Relaxed surfaces of Ba4AgSbHgGe (P4/mmm)

Miller indices refer to the conventional cell with roughly a = 5.9 Å, c = 8.3 Å. A slab's termination, or an adsorbate's site, needn't be the most stable one. Unless it was free, the lattice is the bulk crystal's, which may come from another functional.

A (101) slab (6 Ag, 24 Ba, 6 Ge, 6 Hg and 6 Sb atoms), relaxed in r2SCAN:
48
Lattice="10.1338 0 0 0 11.6764 0 0 0 30.1159" pbc="T T F"
Ag 6.721 0.028 8.088
Hg 1.702 8.785 8.059
Ba 8.533 2.741 8.994
Ba 8.478 8.934 8.974
Ba 3.44 11.671 9.149
Ba 3.247 5.839 9.246
Sb 5.122 2.984 10.186
Sb 5.105 8.689 10.214
Ge 10.09 5.842 10.297
Ge 0.098 11.663 10.387
Ba 6.736 -0.001 11.502
Ba 1.759 2.919 11.517
Ba 6.786 5.834 11.536
Ba 1.737 8.753 11.567
Hg 8.51 2.91 12.548
Hg 8.493 8.762 12.533
Ag 3.352 11.674 12.638
Ag 3.436 5.835 12.677
Ba 5.126 2.902 13.863
Ba 0.03 5.84 13.872
Ba 5.12 8.77 13.871
Ba 10.129 11.669 13.901
Sb 1.724 2.916 15.033
Ge 6.795 5.835 15.064
Sb 1.726 8.754 15.082
Ge 6.789 11.673 15.052
Ba 3.421 0.002 16.244
Ba 8.464 2.932 16.245
Ba 3.455 5.831 16.215
Ba 8.458 8.74 16.253
Ag 0.014 11.673 17.439
Ag 0.099 5.836 17.478
Hg 5.091 2.924 17.583
Hg 5.074 8.748 17.568
Ba 1.713 2.915 18.549
Ba 6.848 5.838 18.614
Ba 1.691 8.757 18.599
Ba 6.798 11.672 18.58
Ge 3.352 5.825 19.729
Ge 3.494 0.004 19.819
Sb 8.479 2.851 19.902
Sb 8.462 8.822 19.929
Ba 0.203 0.001 20.87
Ba 0.01 5.833 20.967
Ba 5.106 3.095 21.142
Ba 5.051 8.579 21.121
Ag 6.864 5.867 22.028
Hg 1.748 2.947 22.057

A (101) slab (3 Ag, 12 Ba, 3 Ge, 3 Hg and 3 Sb atoms), relaxed in r2SCAN with the first 8 atoms held:
24
Lattice="5.8382 0 0 0 10.1338 0 0 0 28.9278" pbc="T T F"
Ba 0 3.403 12.682
Ba 2.919 8.456 12.672
Ge 0 0.022 13.87
Sb 2.919 5.089 13.87
Ba 2.919 1.721 15.068
Ba 0 6.774 15.058
Ag 0 3.407 16.256
Hg 2.919 8.474 16.256
Ba 2.919 1.837 7.984
Ba 0 6.605 8.097
Sb 2.919 8.481 8.884
Ge 0 3.34 9.1
Ba 2.919 5.123 10.377
Ba 0 10.11 10.373
Hg 2.919 1.684 11.481
Ag 0 6.794 11.517
Ba 2.919 5.122 17.406
Ba 0 0.025 17.453
Ge 0 6.733 18.548
Sb 2.919 1.752 18.616
Ba 0 3.368 19.838
Ba 2.919 8.599 20.06
Ag 0 0.044 20.801
Hg 2.919 5.164 20.859

A (100) slab (3 Ag, 12 Ba, 3 Ge, 3 Hg and 3 Sb atoms), relaxed in r2SCAN with the first 8 atoms held:
24
Lattice="5.8382 0 0 0 8.2831 0 0 0 30.3955" pbc="T T F"
Ag 0 0 13.738
Ba 2.919 2.062 13.738
Ge 0 4.142 13.738
Ba 2.919 6.221 13.738
Sb 2.919 0 16.657
Ba 0 2.062 16.657
Hg 2.919 4.142 16.657
Ba 0 6.221 16.657
Ba 2.919 2.116 7.811
Ba 2.919 6.167 7.811
Ag 0 0 8.029
Ge 0 4.142 8.205
Sb 2.919 0 10.718
Hg 2.919 4.142 10.665
Ba 0 2.053 10.886
Ba 0 6.23 10.886
Ag 0 0 19.593
Ba 2.919 2.053 19.554
Ba 2.919 6.23 19.554
Ge 0 4.142 19.739
Ba 0 1.972 22.419
Hg 2.919 4.142 22.41
Ba 0 6.311 22.419
Sb 2.919 0 22.489

A (112) slab (4 Ag, 16 Ba, 4 Ge, 4 Hg and 4 Sb atoms), relaxed in r2SCAN:
32
Lattice="8.2565 0 0 0 11.6952 0 0 0 24.5833" pbc="T T F"
Ba 2.07 11.643 7.79
Ba 6.186 11.643 7.79
Ba 1.962 5.825 7.964
Ba 6.295 5.825 7.964
Sb 0 8.794 8.029
Hg 4.128 2.9 8.05
Ag 4.128 8.709 8.073
Ge 0 2.688 8.296
Ge 4.128 0.071 10.576
Hg 0 0.182 10.576
Ag 0 5.872 10.729
Sb 4.128 5.882 10.704
Ba 2.072 8.862 10.903
Ba 6.184 8.862 10.903
Ba 2.092 2.929 10.951
Ba 6.164 2.929 10.951
Ba 2.036 5.889 13.632
Ba 6.22 5.889 13.632
Ba 2.056 11.652 13.68
Ba 6.2 11.652 13.68
Sb 0 2.936 13.88
Ag 4.128 2.946 13.854
Hg 4.128 8.636 14.007
Ge 0 8.747 14.008
Ge 4.128 6.131 16.287
Ag 0 0.109 16.51
Hg 0 5.918 16.533
Sb 4.128 0.025 16.554
Ba 2.166 2.993 16.619
Ba 6.09 2.993 16.619
Ba 2.058 8.871 16.793
Ba 6.198 8.871 16.793

A (201) slab (4 Ag, 16 Ba, 4 Ge, 4 Hg and 4 Sb atoms), relaxed in r2SCAN with the first 10 atoms held:
32
Lattice="5.8382 0 0 0 17.5648 0 0 0 26.8126" pbc="T T F"
Ba 2.919 7.817 12.024
Ba 0 16.599 12.024
Hg 2.919 0.995 12.715
Ge 0 9.778 12.715
Ba 0 2.956 13.406
Ba 2.919 11.739 13.406
Sb 2.919 4.901 14.092
Ag 0 13.684 14.092
Ba 0 6.846 14.777
Ba 2.919 15.629 14.777
Ba 0 4.674 8.112
Sb 2.919 6.658 8.559
Ag 0 15.769 8.754
Ba 2.919 17.47 9.14
Ba 0 8.538 9.336
Hg 2.919 10.687 10.039
Ge 0 1.952 10.09
Ba 0 12.859 10.591
Ba 2.919 3.859 10.746
Ag 0 5.794 11.327
Sb 2.919 14.653 11.374
Ge 0 17.506 15.458
Hg 2.919 8.786 15.571
Ba 0 10.846 15.975
Ba 2.919 1.876 16.193
Ag 0 3.951 16.758
Sb 2.919 12.746 17.01
Ba 0 14.751 17.43
Ba 2.919 5.93 17.614
Ge 0 8.122 17.969
Hg 2.919 16.579 18.176
Ba 2.919 9.799 18.87

A (312) slab (7 Ag, 28 Ba, 7 Ge, 7 Hg and 7 Sb atoms), relaxed in r2SCAN:
56
Lattice="11.6952 0 0 0.0376 14.3159 0 0 0 25.9243" pbc="T T F"
Ag 5.871 9.952 7.831
Ba 5.7 6.231 7.884
Ba 11.651 13.39 7.922
Sb 11.429 2.411 8.01
Ba 0.104 5.972 8.008
Hg 11.612 9.608 8.048
Ba 5.517 13.763 7.96
Ge 6.001 2.644 8.554
Hg 8.548 0.536 8.698
Ba 2.868 3.124 9.392
Sb 8.783 7.272 9.478
Ba 2.981 10.402 9.486
Ge 2.902 7.003 9.641
Ba 8.674 10.803 9.609
Ba 8.86 3.764 9.766
Ag 2.628 13.759 9.758
Hg 5.766 4.539 10.934
Ge 0.056 11.853 11.014
Ag 0.235 4.775 11.122
Sb 5.768 11.886 11.199
Ba 11.581 1.148 11.387
Ba 5.91 8.217 11.399
Ba 11.645 8.286 11.379
Ba 5.922 1.076 11.527
Ba 3.021 5.928 12.873
Sb 2.914 2.373 12.962
Ge 8.762 2.373 12.962
Ba 8.736 5.921 12.971
Hg 2.933 9.531 12.962
Ag 8.781 9.531 12.962
Ba 8.826 13.141 12.953
Ba 2.845 13.134 13.051
Ba 11.602 3.67 14.397
Ba 5.943 3.599 14.537
Ba 5.916 10.776 14.545
Ba 11.651 10.845 14.526
Sb 0.098 7.176 14.726
Ag 5.631 14.287 14.802
Ge 5.811 7.21 14.91
Hg 0.063 0.208 14.99
Ba 8.664 0.983 16.158
Ag 3.238 5.303 16.166
Ba 8.887 8.26 16.315
Ge 2.965 12.06 16.283
Ba 2.885 8.661 16.438
Sb 8.779 11.791 16.446
Ba 2.961 1.622 16.532
Hg 8.976 4.211 17.226
Ge 11.523 2.103 17.371
Sb 6.095 2.335 17.914
Hg 5.95 9.454 17.876
Ba 5.762 13.091 17.916
Ba 0.349 5.3 17.964
Ba 5.911 5.673 18.002
Ba 0.166 12.831 18.04
Ag 11.69 9.11 18.094

A (102) slab (8 Ag, 32 Ba, 8 Ge, 8 Hg and 8 Sb atoms), relaxed in r2SCAN:
64
Lattice="11.6764 0 0 0 14.316 0 0 0 29.3254" pbc="T T F"
Ba 0 6.655 7.839
Ba 0 14.06 7.828
Ag 0 10.708 8.581
Ge 0 2.928 8.667
Ba 3.041 3.872 9.533
Ba 8.636 3.872 9.533
Ba 3.096 10.949 9.509
Ba 8.58 10.949 9.509
Hg 2.757 0.331 9.683
Hg 8.919 0.331 9.683
Sb 2.701 7.384 9.723
Sb 8.975 7.384 9.723
Ag 0 4.751 10.791
Ba 5.838 7.864 11.003
Ge 0 12.154 10.999
Ba 5.838 0.763 11.313
Ag 5.838 4.328 11.477
Ge 5.838 11.512 11.459
Ba 0 1.334 11.594
Ba 0 8.553 11.562
Hg 3.256 9.579 12.764
Hg 8.42 9.579 12.764
Sb 3.076 2.409 12.901
Sb 8.601 2.409 12.901
Ba 2.855 13.089 13.033
Ba 8.821 13.089 13.033
Ba 2.845 5.991 13.068
Ba 8.832 5.991 13.068
Ge 5.838 7.218 14.44
Ag 5.838 0.083 14.6
Ba 0 3.677 14.585
Ba 0 10.739 14.581
Ba 5.838 3.638 14.745
Ba 5.838 10.701 14.74
Ag 0 14.294 14.725
Ge 0 7.16 14.886
Ba 2.983 1.288 16.292
Ba 8.693 1.288 16.292
Ba 2.994 8.387 16.258
Ba 8.683 8.387 16.258
Sb 2.762 11.968 16.424
Sb 8.914 11.968 16.424
Hg 2.582 4.799 16.562
Hg 9.094 4.799 16.562
Ba 5.838 13.044 17.732
Ba 5.838 5.825 17.763
Ag 0 10.05 17.848
Ge 0 2.865 17.866
Ba 0 13.615 18.013
Ge 5.838 2.223 18.326
Ba 0 6.514 18.322
Ag 5.838 9.626 18.534
Sb 3.137 6.993 19.603
Sb 8.539 6.993 19.603
Hg 3.081 14.046 19.643
Hg 8.595 14.046 19.643
Ba 2.742 3.428 19.816
Ba 8.934 3.428 19.816
Ba 2.797 10.505 19.793
Ba 8.879 10.505 19.793
Ag 5.838 3.669 20.745
Ge 5.838 11.449 20.659
Ba 5.838 0.318 21.498
Ba 5.838 7.722 21.487
